Relaxed point defects in Ir3Se4Ga2 (P21/c)

Each is one defect in a periodic cell, named by the atoms that it adds and removes. Nearby atoms may have rearranged, and its site needn't be the most stable one. Unless it was free, the lattice is the bulk crystal's, which may come from another functional.

One Ga vacancy (Ga15Ir24Se32, net moment 0.6 μB), relaxed in r2SCAN:
71
Lattice="6.1751 -6.1629 0.0683 6.1751 6.1629 0.0683 -14.0073 0 17.194" pbc="T T T"
Se 1.931 2.224 0.777
Se 8.098 2.231 0.871
Ga 4.771 -5.267 1.073
Ga 4.768 0.904 1.067
Ir 0.927 0.023 1.246
Ir 7.099 0.026 1.31
Ir 4.061 -2.995 1.659
Ir 4.066 3.174 1.662
Se 6.296 -2.184 1.934
Se 6.291 3.988 1.949
Se 3.146 -0.646 2.279
Se 9.319 -0.646 2.349
Se 0.467 0.78 3.63
Se 6.641 0.782 3.699
Ga 3.448 -3.911 3.929
Ga 3.452 2.251 3.926
Ir 5.824 -2.998 4.094
Ir 5.822 3.169 4.105
Ir -3.566 0.083 4.6
Ir 2.611 0.084 4.666
Ga -1.192 -0.826 4.773
Ga 4.983 -0.829 4.833
Se 1.794 -2.301 5.068
Se 1.793 3.861 5.063
Se -0.88 -3.726 6.42
Se -0.878 2.432 6.411
Se -4.032 0.897 6.757
Se 2.144 0.895 6.825
Ir -1.803 0.092 7.043
Ir 4.376 0.091 7.104
Ir 1.343 -3.064 7.455
Ir 1.341 3.098 7.452
Ga -2.503 -2.181 7.63
Ga 3.673 -2.187 7.688
Se 0.336 -0.862 7.926
Se 0.342 5.305 7.914
Se -1.976 -5.318 9.41
Se -1.997 0.857 9.425
Ga -5.315 2.172 9.653
Ga 0.84 2.183 9.705
Ir -2.984 -3.117 9.887
Ir -2.992 3.056 9.888
Ir -6.02 -0.108 10.218
Ir 0.151 -0.098 10.306
Se -3.784 -0.898 10.515
Se 2.388 -0.888 10.556
Se -0.75 -2.452 10.936
Se -0.785 3.716 10.925
Se -3.51 -3.896 12.26
Se -3.552 2.416 12.322
Ga -6.639 0.842 12.474
Ga -0.499 0.834 12.551
Ir -4.265 -0.062 12.66
Ir 1.924 -0.009 12.71
Ir -7.504 -3.167 13.226
Ir -7.593 2.977 13.157
Ga -5.16 -2.206 13.436
Se -8.311 -0.776 13.62
Se -2.107 -0.795 13.687
Se -10.961 0.639 14.959
Se -4.782 0.65 15.056
Se -7.903 2.183 15.347
Se -7.952 -3.985 15.384
Ir -5.72 -3.183 15.667
Ir -5.684 2.954 15.78
Ir -8.737 -0.011 16.005
Ir -2.563 -0.029 16.079
Ga -6.412 -0.903 16.247
Ga -6.419 5.232 16.251
Se -3.555 -2.251 16.538
Se -9.73 -2.228 16.467
